Relaxed point defects in K2GaAlTeSe3 (Cmmm)

Each is one defect in a periodic cell, named by the atoms that it adds and removes. Nearby atoms may have rearranged, and its site needn't be the most stable one. Unless it was free, the lattice is the bulk crystal's, which may come from another functional.

One interstitial Al atom (Al7Ga6K12Se18Te6, charge +3), loosely relaxed in r2SCAN:
49
Lattice="5.81 5.8483 6.594 -5.81 5.8483 6.594 0 -11.6966 6.594" pbc="T T T"
Ga -0.041 -0.44 1.87
Se -0.034 1.771 3.111
Se -0.038 -2.167 3.398
Al -0.029 -5.703 4.765
K -2.854 2.919 4.881
K 2.812 2.9 4.885
Ga -0.029 -0.34 4.996
Te -2.025 -0.022 6.537
Te 1.962 -0.023 6.546
Se -0.005 -7.576 6.614
Se -0.032 -4.104 6.571
Se -0.03 4.047 6.577
Al -0.046 -9.776 7.319
K -2.959 -2.916 8.242
K 2.895 -2.934 8.239
Al -0.04 5.853 8.222
Ga -0.036 0.006 8.292
K -2.839 2.875 8.271
K 2.758 2.898 8.275
Al -0.026 -5.759 8.352
Se -0.032 -1.855 9.832
Se -4.037 0.034 9.82
Se 3.978 0.02 9.823
Se -0.031 1.857 9.84
Se -1.832 -5.857 9.915
Se 1.772 -5.828 9.929
Se -1.833 5.883 9.859
Se 1.761 5.886 9.855
K -2.79 -2.845 11.423
K 2.735 -2.813 11.425
Ga -0.032 0.002 11.423
K 2.688 2.925 11.487
K -2.739 2.953 11.479
Al -0.032 5.911 11.511
Al -0.034 -5.836 11.564
Se -0.032 4.099 13.14
Te -3.929 -5.699 13.244
Te 3.838 -5.685 13.233
Se -0.045 -4.027 13.175
Te -2.003 0.038 13.161
Te 1.935 0.037 13.175
Se -0.029 7.736 13.155
Al -0.031 5.895 14.752
K -2.627 -2.809 14.903
K 2.516 -2.84 14.909
Ga -0.042 0.057 14.881
Se -0.045 -1.825 16.518
Se -0.036 1.919 16.502
Ga -0.036 0.031 17.946

One interstitial Al atom (Al7Ga6K12Se18Te6, charge +2, atomic moments summing to 0.7 μB), relaxed in r2SCAN:
49
Lattice="5.81 5.8483 6.594 -5.81 5.8483 6.594 0 -11.6966 6.594" pbc="T T T"
Ga -0.043 -1.586 1.044
Se -0.021 -2.05 3.423
Se -0.02 2.087 3.366
Ga -0.016 0.013 4.688
Al -0.032 -5.826 4.85
K -2.884 3.017 4.926
K 2.849 3.002 4.931
Te -1.976 0.028 6.465
Te 1.931 0.041 6.479
Se -0.036 -4.202 6.608
Se -0.038 4.102 6.607
Se -0.041 -7.762 6.729
Al -0.041 -10.032 7.666
K -2.889 -2.877 8.227
K 2.794 -2.902 8.224
Ga -0.03 0.031 8.227
Al -0.038 5.913 8.223
K -2.733 2.874 8.302
K 2.649 2.916 8.308
Al -0.04 -5.875 8.357
Se -0.036 -1.821 9.815
Se -1.844 -5.819 9.934
Se 1.765 -5.812 9.935
Se -4.037 -0.025 9.876
Se 3.977 -0.03 9.868
Se -0.031 1.863 9.855
Se -1.831 5.91 9.865
Se 1.767 5.915 9.857
K -2.815 -2.841 11.432
K 2.748 -2.812 11.429
Ga -0.035 0.01 11.419
K 2.849 2.925 11.492
K -2.874 2.966 11.489
Al -0.026 5.832 11.463
Al -0.039 -5.8 11.566
Se -0.031 4.08 13.145
Te -3.884 -5.623 13.23
Te 3.796 -5.603 13.222
Se -0.045 -3.977 13.178
Te -2.007 0.054 13.162
Te 1.929 0.056 13.173
Se -0.006 7.649 13.215
Al -0.027 5.805 14.841
K -2.651 -2.769 14.935
K 2.548 -2.792 14.936
Ga -0.042 0.111 14.886
Se -0.041 2.018 16.427
Se -0.041 -1.713 16.569
Ga -0.04 0.209 17.975

Se in place of one K atom (Al6Ga6K11Se19Te6, charge +1), relaxed in r2SCAN:
48
Lattice="5.81 5.8483 6.594 -5.81 5.8483 6.594 0 -11.6966 6.594" pbc="T T T"
Ga -0.291 0.025 1.867
Se -0.041 -1.894 3.286
Se -0.262 1.836 3.413
K 2.885 2.857 4.036
Al -0.025 -5.764 4.906
Ga -0.063 -0.061 4.911
K -2.907 2.864 5.017
Te 2.013 0.004 6.477
Te 3.792 5.767 6.516
Se 0.041 -4.049 6.621
Se -0.09 3.982 6.619
Se -0.375 -7.587 6.727
Te -1.956 -0.065 6.706
K 2.903 2.866 8.067
K -2.973 -2.921 8.253
K 3.038 -2.935 8.262
Ga 0.126 0.024 8.283
Al -0.016 5.759 8.283
Al -0.086 -5.687 8.406
K -2.908 2.86 8.369
Se 0.248 -1.854 9.818
Se 1.742 -5.78 9.921
Se 4.035 0.006 9.868
Se 0.079 1.83 9.915
Se -1.762 5.68 9.947
Se 1.799 5.782 9.908
Se -1.841 -5.855 10.015
Se -3.994 -0.058 9.981
K -2.284 -2.909 11.3
Ga 0.165 -0.048 11.444
K 2.915 2.935 11.426
K 2.82 -3.014 11.486
Al 0.003 -5.884 11.636
K -2.785 2.832 11.563
Al 0.031 5.785 11.578
Te 2.138 -0.052 13.215
Se 0.046 3.996 13.237
Se 0.071 7.614 13.209
Se 0.031 -4.104 13.277
Te -1.758 -0.12 13.271
Te -3.966 -5.335 13.452
Se -4.024 -2.764 13.745
Al 0.056 5.824 14.846
K 2.725 -3.089 14.96
Ga 0.186 -0.039 15.008
Se 0.083 1.917 16.489
Se 0.206 -1.795 16.669
Ga -0.003 0.134 18.08

Se in place of one K atom (Al6Ga6K11Se19Te6, charge -1), relaxed in r2SCAN:
48
Lattice="5.81 5.8483 6.594 -5.81 5.8483 6.594 0 -11.6966 6.594" pbc="T T T"
Ga -0.23 -0.041 1.834
Se -0.113 -1.941 3.339
Se -0.214 1.789 3.384
K 2.919 2.816 4.26
Al -0.099 -5.779 4.944
Ga -0.124 -0.071 4.906
K -2.858 2.976 4.969
Se -0.2 -7.579 6.507
Te 1.927 -0.012 6.532
Se -0.016 -3.988 6.599
Se -0.016 4.014 6.56
Te -2.023 -0.051 6.693
Te -3.865 5.968 6.906
K 2.879 2.906 8.076
Al -0.014 -5.855 8.201
Al 0.041 5.815 8.22
K -2.859 -2.969 8.302
K 2.878 -2.912 8.293
Ga 0.022 -0.018 8.341
K -2.878 2.879 8.343
Se 1.805 -5.816 9.812
Se 3.985 0.06 9.812
Se -1.751 -5.835 9.925
Se 0.031 -1.848 9.934
Se -4.069 0.058 9.926
Se -0.006 1.852 9.896
Se -1.679 5.616 9.94
Se 1.844 5.838 9.89
K 2.851 2.916 11.443
Al 0.098 -5.847 11.53
K 2.9 -2.883 11.492
K -2.833 -2.773 11.452
Ga -0.025 0.025 11.516
K -2.889 2.879 11.551
Al 0.075 5.774 11.559
Te 3.809 -5.882 13.105
Se 0.047 7.646 13.149
Se 0.233 -4.102 13.176
Te 1.981 0.034 13.2
Se 0.034 4.014 13.246
Te -1.944 -0.014 13.288
Se -3.133 -3.524 14.315
Al 0.012 5.875 14.817
K 2.891 -2.922 14.885
Ga 0.048 0.039 14.977
Se 0.046 1.96 16.507
Se 0.186 -1.739 16.622
Ga 0.062 0.163 18.116

Se in place of one K atom (Al6Ga6K11Se19Te6, charge -3), loosely relaxed in r2SCAN:
48
Lattice="5.81 5.8483 6.594 -5.81 5.8483 6.594 0 -11.6966 6.594" pbc="T T T"
Ga -0.049 -0.057 1.718
Se -0.041 -1.972 3.289
Se -0.119 1.731 3.346
K 2.943 2.967 4.447
Al -0.115 -5.87 4.891
Ga -0.09 -0.106 4.856
K -2.82 2.913 4.906
Se -0.489 -7.736 6.22
Te 1.966 -0.017 6.491
Se 0.019 4.055 6.609
Se 0.218 -4.264 6.675
Te -1.983 -0.104 6.677
Te -3.834 5.739 6.665
K 2.928 2.943 8.077
Se 2.187 -7.94 8.209
Al 0.463 -6.333 8.246
K 2.969 -2.956 8.319
Ga 0.083 0.068 8.308
K -2.907 2.849 8.295
Al -0.058 5.82 8.269
K -2.533 -3.13 8.532
Se 3.98 0.146 9.729
Se 0.11 2.03 9.733
Se -1.535 -6.143 9.831
Se 0.071 -1.677 9.934
Se -4.064 -0.048 9.864
Se 1.78 5.827 9.891
Se -1.799 5.672 9.951
Se 1.838 -5.297 10.223
K 2.64 -2.677 11.549
Ga 0.056 0.279 11.489
K -2.926 2.798 11.53
K 2.93 2.926 11.482
Al 0.002 5.769 11.538
Al 0.04 -5.732 11.635
K -3.172 -2.941 11.89
Te 3.849 -5.87 13.124
Te -1.899 -0.077 13.135
Se 0.047 7.622 13.112
Te 2.057 0.138 13.244
Se 0.023 4.001 13.197
Se -0.131 -4.018 13.354
K 2.907 -2.962 14.833
Al 0.016 5.854 14.774
Ga 0.03 -0.035 14.896
Se 0.153 -1.878 16.482
Se 0.076 1.819 16.478
Ga 0.077 -0.043 18.048

Se in place of one K atom (Al6Ga6K11Se19Te6, charge -2, atomic moments summing to 0.6 μB), relaxed in r2SCAN:
48
Lattice="5.81 5.8483 6.594 -5.81 5.8483 6.594 0 -11.6966 6.594" pbc="T T T"
Ga 0.01 -0.064 1.794
Se -0.018 -2.014 3.296
Se -0.059 1.637 3.523
K 2.976 2.975 3.803
Al -0.098 -5.82 4.779
K -2.825 2.872 4.932
Ga -0.044 -0.241 4.956
Se -0.503 -7.969 5.525
Te 1.975 -0.12 6.613
Se 0.02 4.025 6.641
Se 0.071 -4.244 6.653
Te -1.992 -0.117 6.692
Te -3.777 5.779 6.731
Se 0.965 -7.93 7.893
K 2.934 2.941 7.944
K -2.87 2.867 8.324
Al -0.007 5.779 8.325
K -2.811 -2.979 8.449
Ga 0.034 -0.031 8.352
Al 0.27 -5.817 8.523
K 3.239 -2.858 8.531
Se 3.996 0.288 9.666
Se -4.009 0.077 9.845
Se 0.031 1.881 9.86
Se 1.834 5.805 9.899
Se -1.671 -5.798 10.022
Se -0.049 -1.821 9.969
Se -1.76 5.651 9.984
Se 1.919 -5.496 10.244
K 2.89 2.953 11.41
Ga 0.03 0.087 11.508
K -2.932 2.81 11.604
Al 0.06 5.789 11.554
Al 0.038 -5.761 11.737
K 2.357 -2.876 11.744
K -3.013 -2.911 11.948
Te 3.944 -5.853 13.144
Te 2.115 0.087 13.127
Se 0.087 7.678 13.071
Se 0.067 4.041 13.234
Te -1.865 -0.004 13.277
Se -0.096 -4.038 13.425
K 3.478 -2.753 14.837
Al 0.06 5.951 14.756
Ga 0.2 -0.105 14.89
Se 0.228 1.719 16.41
Se 0.294 -1.928 16.481
Ga 0.174 -0.068 18.061

Se in place of one Al atom (Al5Ga6K12Se19Te6, charge +1), relaxed in r2SCAN:
48
Lattice="5.81 5.8483 6.594 -5.81 5.8483 6.594 0 -11.6966 6.594" pbc="T T T"
Ga 0.003 0.002 1.69
Se 0.004 1.867 3.247
Se 0.01 -1.856 3.254
Al 0.006 -5.861 4.807
Ga 0.008 0 4.832
K 2.922 2.845 4.92
K -2.914 2.855 4.919
Se 0.002 -7.726 6.376
Se 0.01 -4.075 6.509
Te -1.957 -0.031 6.568
Te 1.968 -0.024 6.576
Se 0.004 3.994 6.737
Se -0.007 -5.913 8.248
K -2.95 -2.89 8.283
K 2.949 -2.908 8.281
Ga 0.002 -0.002 8.307
K -2.921 2.925 8.262
K 2.932 2.951 8.263
Al 0.006 5.83 8.333
Se -3.998 0.031 9.834
Se 4.008 0.026 9.833
Se 0.005 -1.863 9.886
Se 0.006 1.849 9.882
Se -1.798 5.846 9.936
Se 1.809 5.845 9.939
Se -1.84 -5.856 10.201
Se 1.821 -5.849 10.181
K -2.818 -2.863 11.495
K 2.835 -2.847 11.492
Ga 0.009 0.004 11.459
K 2.818 2.932 11.47
K -2.795 2.96 11.468
Al 0.006 5.86 11.569
Al -0.004 -5.864 11.792
Te -3.827 -5.833 13.093
Te 3.832 -5.829 13.087
Te -1.987 0.021 13.19
Te 1.995 0.02 13.201
Se 0.003 4.048 13.192
Se 0.008 7.686 13.176
Se 0.007 -4.024 13.334
Al 0.005 5.876 14.785
K 2.862 -2.966 14.885
K -2.868 -2.942 14.884
Ga -0.001 0.02 14.894
Se 0 -1.844 16.448
Se 0.002 1.898 16.46
Ga 0.004 0.017 17.989

Te in place of one K atom (Al6Ga6K11Se18Te7, charge +1), loosely relaxed in r2SCAN:
48
Lattice="5.81 5.8483 6.594 -5.81 5.8483 6.594 0 -11.6966 6.594" pbc="T T T"
Ga -0.196 0.04 1.83
Se -0.075 -1.864 3.314
Se -0.182 1.877 3.367
K 2.866 2.938 4.287
Ga -0.061 -0.003 4.894
Al 0.142 -5.855 5.001
K -2.908 2.961 5.016
Se 0.062 -4.075 6.644
Te -1.999 0.009 6.635
Te 1.95 0.028 6.566
Se -0.067 4.084 6.648
Se 0.209 -7.666 6.787
Te -3.899 5.954 6.806
K -2.868 -2.949 7.897
K 2.901 2.924 8.054
K 2.938 -2.871 8.309
Ga 0.012 0.009 8.316
Al 0.071 -5.778 8.382
K -2.95 2.897 8.363
Al -0.119 5.774 8.388
Se -1.811 -5.914 9.9
Se 0.111 -1.888 9.858
Se -3.93 0.023 9.922
Se 1.732 5.844 9.935
Se 4.127 -0.061 9.998
Se -0.022 1.812 9.957
Se -1.848 5.704 10.036
Se 1.745 -5.628 10.091
K -2.781 -2.926 10.781
K 2.873 2.912 11.301
K 3.043 -2.876 11.517
Ga 0.056 -0.089 11.459
Al -0.112 -5.81 11.634
K -2.894 2.892 11.572
Al -0.022 5.801 11.633
Te 3.788 -5.849 13.147
Te 2.034 -0.061 13.185
Te -1.881 -0.074 13.335
Se 0.007 3.989 13.263
Se 0.018 7.62 13.256
Se -0.25 -4.008 13.4
Te -2.944 -2.919 13.811
Al 0.057 5.815 14.884
K 2.798 -3.012 14.96
Ga 0.155 -0.029 15.014
Se 0.051 1.91 16.48
Se 0.142 -1.799 16.641
Ga 0.014 0.118 18.109

Te in place of one K atom (Al6Ga6K11Se18Te7, charge +3), relaxed in r2SCAN:
48
Lattice="5.81 5.8483 6.594 -5.81 5.8483 6.594 0 -11.6966 6.594" pbc="T T T"
Ga -0.16 -0.052 1.759
Se 0.066 -1.883 3.261
Se -0.035 1.925 3.273
Al 0.05 -5.651 4.827
K 3.175 2.861 4.765
Ga 0.201 -0.16 4.929
K -2.909 2.991 4.967
Te -1.863 0.049 6.473
Se -0.015 -3.987 6.575
Te 2.108 -0.003 6.625
Se -0.073 3.999 6.614
Se -0.24 -7.593 6.736
Te 1.742 -8.554 8.096
K 3.011 -2.963 8.24
K -3.008 -2.809 8.202
K 2.834 2.96 8.229
Al -0.015 5.848 8.231
Al -0.197 -5.619 8.317
Ga 0.055 0.012 8.287
K -2.832 2.909 8.316
Se 1.68 -5.987 9.817
Se 0.044 -1.924 9.779
Se -3.956 0.034 9.9
Se 4.054 -0.006 9.892
Se -1.764 5.848 9.911
Se 1.806 5.869 9.862
Se -1.901 -5.802 9.952
Se -0.018 1.759 9.96
K 2.764 -2.957 11.449
K -2.636 -2.924 11.369
Ga 0.016 -0.159 11.446
K 2.832 2.947 11.446
K -2.736 2.892 11.533
Al 0.046 5.874 11.547
Al -0.092 -5.921 11.6
Se 0.012 -4.078 13.133
Te 3.789 -5.821 13.173
Te 1.982 -0.006 13.189
Se 0.038 4.059 13.185
Se 0.086 7.685 13.213
Te -1.958 -0.232 13.327
Te -3.854 -5.4 13.381
Al 0.045 5.862 14.81
K 2.643 -2.989 14.914
Ga 0.081 -0.039 15.014
Se -0.003 1.949 16.452
Se 0.157 -1.745 16.711
Ga -0.031 0.211 18.093

Te in place of one K atom (Al6Ga6K11Se18Te7, charge -1), relaxed in r2SCAN:
48
Lattice="5.81 5.8483 6.594 -5.81 5.8483 6.594 0 -11.6966 6.594" pbc="T T T"
Ga 0.06 -0.022 1.811
Se 0.028 -1.95 3.316
Se -0.075 1.768 3.426
K 3.001 2.736 4.412
Al -0.129 -5.801 4.717
Ga -0.031 -0.114 4.899
K -2.863 2.926 4.927
Se -0.325 -7.72 6.162
Se -0.147 -4.032 6.388
Te 2.008 -0.108 6.54
Se -0.053 3.986 6.633
Te -1.959 -0.054 6.67
Te -3.768 5.829 6.691
Te 3.945 5.818 6.684
Al -0.552 -5.925 7.818
K 2.942 2.903 8.08
K 2.619 -3.268 8.272
Ga 0.091 -0.01 8.299
K -2.951 2.864 8.28
Al -0.014 5.778 8.272
Te 1.647 -7.005 8.52
K -2.922 -2.847 8.499
Se 3.938 0.029 9.664
Se -4.067 0.031 9.818
Se 0.16 1.92 9.775
Se 0.064 -1.807 9.929
Se -1.763 5.662 9.924
Se 1.816 5.809 9.881
Se -1.713 -5.758 9.952
Se 2.155 -5.696 10.642
Ga 0.228 0.14 11.418
K 2.908 2.969 11.444
K 2.798 -2.722 11.464
K -2.785 2.896 11.477
Al 0.039 5.758 11.526
Al 0.018 -5.833 11.706
K -2.913 -2.918 12
Te -1.732 0.056 13.045
Se 0.027 7.623 13.085
Se 0.052 3.97 13.167
Se -0.006 -4.05 13.329
Te 2.132 0.081 13.316
Al -0.009 5.831 14.713
K 2.853 -3.051 14.883
Ga 0.066 0.004 14.959
Se 0.101 -1.843 16.509
Se 0.013 1.84 16.528
Ga 0.089 -0.018 18.124

Te in place of one K atom (Al6Ga6K11Se18Te7, charge -3), relaxed in r2SCAN:
48
Lattice="5.81 5.8483 6.594 -5.81 5.8483 6.594 0 -11.6966 6.594" pbc="T T T"
Ga -0.031 -0.069 1.719
Se -0.042 -1.99 3.281
Se -0.112 1.71 3.358
K 3.056 2.87 4.67
Al -0.125 -5.85 4.879
Ga -0.105 -0.133 4.862
K -2.8 2.916 4.899
Se -0.496 -7.704 6.222
Te 1.947 -0.048 6.507
Se 0.039 4.069 6.586
Se 0.195 -4.227 6.653
Te -2.007 -0.103 6.676
Te -3.821 5.723 6.654
K 2.915 2.951 8.118
Al 0.396 -6.26 8.247
K 2.968 -2.942 8.306
Ga 0.056 0.069 8.318
K -2.91 2.85 8.289
Al -0.045 5.819 8.263
K -2.566 -3.094 8.469
Se 3.974 0.148 9.715
Se 0.097 2.058 9.69
Se -1.564 -6.093 9.85
Se -4.073 -0.045 9.861
Se -1.788 5.668 9.945
Se 1.793 5.824 9.886
Se 0.024 -1.662 9.951
Se 1.819 -5.247 10.19
K 2.633 -2.639 11.531
Ga 0.007 0.33 11.503
K -2.909 2.784 11.525
K 2.913 2.918 11.473
Al 0.014 5.758 11.529
Al 0.051 -5.714 11.628
K -3.065 -3.001 11.746
Te 3.855 -5.859 13.131
Se 0.051 7.613 13.105
Te -1.948 -0.106 13.169
Te 2.045 0.147 13.248
Se 0.022 3.994 13.193
Se -0.101 -4.012 13.356
K 2.912 -2.948 14.827
Al 0.013 5.85 14.768
Te -3.55 -2.246 14.864
Ga 0.026 -0.042 14.898
Se 0.174 -1.88 16.493
Se 0.067 1.819 16.478
Ga 0.084 -0.041 18.049

Te in place of one K atom (Al6Ga6K11Se18Te7, charge +2, atomic moments summing to 0.6 μB), loosely relaxed in r2SCAN:
48
Lattice="5.81 5.8483 6.594 -5.81 5.8483 6.594 0 -11.6966 6.594" pbc="T T T"
Ga -0.268 -0.047 1.839
Se -0.001 -1.907 3.306
Se -0.227 1.828 3.36
K 2.952 2.867 4.57
Al 0.033 -5.699 4.868
Ga 0.013 -0.072 4.917
K -2.921 2.939 5.001
Te 2.027 0.015 6.541
Te 3.767 5.804 6.545
Se -0.001 -4.028 6.606
Te -1.953 -0.006 6.623
Se -0.07 4.019 6.604
Se -0.216 -7.613 6.752
K -2.972 -2.85 8.225
K 2.878 2.903 8.188
K 3.003 -2.899 8.255
Ga 0.072 0.028 8.284
K -2.88 2.92 8.339
Al -0.022 5.82 8.262
Al -0.102 -5.642 8.386
Se 0.142 -1.857 9.823
Se 1.751 -5.825 9.888
Se -3.969 0.007 9.93
Se 4.05 0.014 9.896
Se 0.037 1.83 9.915
Se -1.777 5.795 9.925
Se 1.793 5.824 9.892
Se -1.864 -5.812 9.973
K -2.49 -2.885 11.305
Ga 0.113 -0.048 11.428
K 2.867 2.958 11.449
K 2.812 -2.965 11.478
K -2.786 2.916 11.532
Al -0.032 -5.866 11.61
Al 0.023 5.84 11.561
Se -0.002 -4.065 13.222
Te -1.872 -0.051 13.249
Te 2.058 0 13.203
Se 0.033 4.041 13.214
Se 0.045 7.668 13.206
Te -3.92 -5.461 13.393
Te -3.866 -2.772 14.279
Al 0.041 5.858 14.824
K 2.694 -3.034 14.939
Ga 0.122 -0.004 14.989
Se 0.041 1.946 16.49
Se 0.121 -1.764 16.634
Ga -0.067 0.155 18.062

Te in place of one K atom (Al6Ga6K11Se18Te7, charge -2, atomic moments summing to 0.6 μB), loosely relaxed in r2SCAN:
48
Lattice="5.81 5.8483 6.594 -5.81 5.8483 6.594 0 -11.6966 6.594" pbc="T T T"
Ga 0.048 -0.038 1.813
Se 0.004 -1.984 3.295
Se -0.073 1.742 3.45
K 3.031 2.771 4.281
Al -0.148 -5.803 4.717
Ga -0.058 -0.162 4.893
K -2.8 3.017 4.946
Se -0.318 -7.76 6.073
Se -0.18 -4.035 6.359
Te 1.965 -0.132 6.537
Te -2.006 -0.07 6.618
Se -0.001 4.018 6.641
Te 3.98 5.793 6.632
Te -3.744 5.876 6.761
Al -0.853 -5.902 7.83
K 2.911 2.886 8.052
K 2.468 -3.32 8.259
Ga 0.016 -0.025 8.291
K -2.945 2.865 8.275
Al 0.032 5.779 8.297
Te 1.378 -7.02 8.423
K -2.918 -2.835 8.496
Se 3.923 0.021 9.645
Se 0.029 1.948 9.682
Se -4.075 0.056 9.812
Se -0.039 -1.841 9.875
Se -1.732 5.65 9.938
Se 1.854 5.789 9.91
Se -1.727 -5.623 10.152
Se 2.152 -5.738 10.56
K 2.738 -2.745 11.441
Ga 0.27 0.154 11.407
K 2.838 2.875 11.431
K -2.783 2.845 11.492
Al 0.065 5.755 11.538
Al 0.073 -5.772 11.744
K -2.872 -2.847 12.038
Se 0.025 7.624 13.085
Te -1.661 0.09 13.165
Se 0.05 3.973 13.175
Se 0.074 -4.018 13.407
Te 2.363 0.006 13.39
Al -0.015 5.835 14.718
K 2.954 -3.096 14.897
Ga 0.234 0.025 14.96
Se 0.217 -1.826 16.536
Se 0.102 1.859 16.532
Ga 0.173 0.017 18.124

Te in place of one Al atom (Al5Ga6K12Se18Te7, charge +1), relaxed in r2SCAN:
48
Lattice="5.81 5.8483 6.594 -5.81 5.8483 6.594 0 -11.6966 6.594" pbc="T T T"
Ga 0.001 0.018 1.706
Se 0.007 -1.843 3.261
Se -0.001 1.888 3.263
Al 0.009 -5.862 4.743
Ga 0.007 0.008 4.841
K -2.923 2.859 4.937
K 2.924 2.851 4.935
Se 0.006 -7.799 6.208
Se 0.018 -4.009 6.37
Te -1.955 -0.022 6.574
Te 1.967 -0.016 6.579
Se 0.003 3.993 6.762
Te -0.021 -5.939 8.232
K -2.975 -2.869 8.276
K 2.978 -2.888 8.271
Ga 0.004 0.002 8.308
K -2.931 2.933 8.267
K 2.939 2.956 8.267
Al 0.004 5.828 8.353
Se -3.988 0.04 9.788
Se 4.001 0.032 9.788
Se 0.009 -1.872 9.878
Se 0.009 1.839 9.898
Se -1.805 5.843 9.945
Se 1.815 5.842 9.946
Se -1.898 -5.855 10.297
Se 1.863 -5.847 10.263
K -2.814 -2.863 11.495
K 2.835 -2.85 11.49
Ga 0.012 -0.012 11.46
K 2.827 2.93 11.468
K -2.8 2.958 11.465
Al 0.005 5.862 11.562
Al -0.009 -5.863 11.827
Te -3.832 -5.824 13.126
Te 3.836 -5.823 13.111
Te -1.983 0.009 13.201
Te 2.001 0.007 13.213
Se 0.004 4.045 13.173
Se 0.006 7.69 13.16
Se 0.006 -4.022 13.361
Al 0.005 5.878 14.757
K -2.849 -2.966 14.898
K 2.839 -2.995 14.898
Ga 0.004 0.007 14.909
Se 0 -1.844 16.471
Se 0.006 1.885 16.455
Ga 0.008 0.024 18.011

K in place of one Se atom (Al6Ga6K13Se17Te6, charge +1), relaxed in r2SCAN:
48
Lattice="5.81 5.8483 6.594 -5.81 5.8483 6.594 0 -11.6966 6.594" pbc="T T T"
Ga -0.002 -0.248 2.05
Se -0.003 -2.387 3.272
K 0.005 2.849 3.294
Ga 0.001 -0.274 4.552
Al 0.003 -5.89 4.959
K -3.278 3.018 5.046
K 3.29 3.002 5.039
Te -1.931 0.011 6.366
Te 1.93 0.013 6.372
Se -0.008 3.999 6.535
Se 0.006 -4.06 6.585
Se 0.003 -7.692 6.65
Te -3.88 5.919 6.819
Te 3.879 5.914 6.81
Al 0.003 -5.827 8.201
K 2.874 -2.871 8.234
K -2.876 -2.849 8.229
Ga 0 -0.005 8.164
Al -0.006 5.798 8.207
K -2.888 2.785 8.289
K 2.869 2.818 8.285
Se 0.001 -1.85 9.794
Se 0.002 1.83 9.788
Se -1.786 -5.952 9.89
Se 1.787 -5.955 9.898
Se -4.013 -0.101 9.907
Se 4.018 -0.096 9.905
Se -1.777 5.849 9.875
Se 1.772 5.856 9.871
Ga 0.004 -0.005 11.388
K -2.929 -2.953 11.489
K 2.947 -2.93 11.496
K -2.872 2.891 11.468
K 2.883 2.87 11.468
Al -0.003 -5.848 11.551
Al 0.001 5.791 11.563
Se -0.005 -4.064 13.151
Te -1.943 0.034 13.167
Te 1.952 0.032 13.171
Se -0.002 3.975 13.178
Se 0.007 7.571 13.235
K -2.503 -2.866 14.834
K 2.494 -2.895 14.839
Ga 0.003 0.134 14.934
Al 0.002 5.751 14.859
Se 0.004 1.949 16.548
Se 0.006 -1.689 16.577
Ga 0.003 0.162 18.212

K in place of one Se atom (Al6Ga6K13Se17Te6, charge +3), loosely relaxed in r2SCAN:
48
Lattice="5.81 5.8483 6.594 -5.81 5.8483 6.594 0 -11.6966 6.594" pbc="T T T"
Ga -0.01 -0.147 1.679
Se -0.01 1.669 3.256
Se -0.02 -2.106 3.374
Al -0.001 -4.61 4.274
Ga -0.006 -0.166 4.891
K 2.845 2.839 4.915
K -2.838 2.871 4.916
Te -1.996 -0.09 6.545
Te 1.982 -0.092 6.549
Se 0 3.892 6.527
Se 0.024 -3.911 6.58
Te -3.833 5.822 6.61
Te 3.826 5.814 6.594
K 0.019 -7.43 7.383
K -3.209 -2.869 8.234
K 3.214 -2.88 8.227
Ga -0.009 -0.144 8.196
K -2.871 2.875 8.227
K 2.859 2.881 8.228
Al 0.001 5.664 8.211
Al 0.005 -4.468 8.935
Se -0.008 -2.102 9.756
Se -4.008 0.186 9.774
Se 4.012 0.174 9.777
Se -1.766 -5.748 9.89
Se 1.786 -5.727 9.899
Se -0.006 1.563 9.901
Se -1.787 5.696 9.851
Se 1.787 5.695 9.853
K 2.796 -3.021 11.446
K -2.774 -3.05 11.45
K -2.649 2.904 11.48
K 2.645 2.885 11.482
Al 0.001 5.831 11.481
Al 0.009 -5.95 11.6
Ga 0.002 -0.171 11.552
Se 0.002 7.691 13.04
Se 0.005 -4.161 13.204
Te -2.01 -0.169 13.222
Te 2.015 -0.166 13.225
Se -0.001 4.053 13.161
Al 0.002 5.929 14.681
K -2.516 -3.193 14.972
K 2.527 -3.215 14.97
Ga 0.002 -0.123 14.97
Se 0.004 1.784 16.513
Se 0.013 -1.937 16.567
Ga 0.003 -0.062 18.088

K in place of one Se atom (Al6Ga6K13Se17Te6, charge -1), relaxed in r2SCAN:
48
Lattice="5.81 5.8483 6.594 -5.81 5.8483 6.594 0 -11.6966 6.594" pbc="T T T"
Ga -0.006 0.25 1.888
Se 0.01 -1.935 3.273
Ga 0.052 0.226 4.719
Al 0.004 -5.884 4.978
K 3.169 2.747 4.998
K -3.204 2.783 5
Se -0.009 4.022 6.533
Se 0 -7.704 6.65
Se 0.006 -4.036 6.585
Te 2.078 -0.063 6.74
Te -2.036 -0.041 6.692
Al -0.008 -5.8 8.182
Al -0.005 5.791 8.212
K 2.908 -2.972 8.282
K -2.918 -2.923 8.269
Ga 0.005 -0.008 8.261
K -3.02 2.886 8.319
K 3.024 2.914 8.317
K -0.025 -8.632 9.933
Se -1.785 -5.898 9.863
Se 1.765 -5.908 9.865
Se -0.003 -1.893 9.893
Se -4.032 -0.079 9.929
Se 4.035 -0.082 9.936
Se 0.006 1.856 9.885
Se -1.781 5.804 9.872
Se 1.778 5.81 9.868
Ga 0.006 -0.008 11.41
K -2.961 -2.959 11.459
K 2.979 -2.937 11.466
K 3.053 2.943 11.492
K -3.031 2.961 11.498
Al -0.009 -5.798 11.56
Al 0 5.746 11.557
Te -3.752 -5.906 13.074
Te 3.75 -5.922 13.056
Se -0.002 -4.04 13.192
Te -1.962 -0.02 13.163
Te 1.971 -0.02 13.172
Se 0.001 3.947 13.185
Se -0.001 7.545 13.202
K 2.666 -3.058 14.773
K -2.675 -3.017 14.782
Ga 0.002 0.007 14.906
Al -0.004 5.744 14.855
Se 0.002 -1.865 16.461
Se 0.003 1.849 16.472
Ga 0.002 0.005 18.118
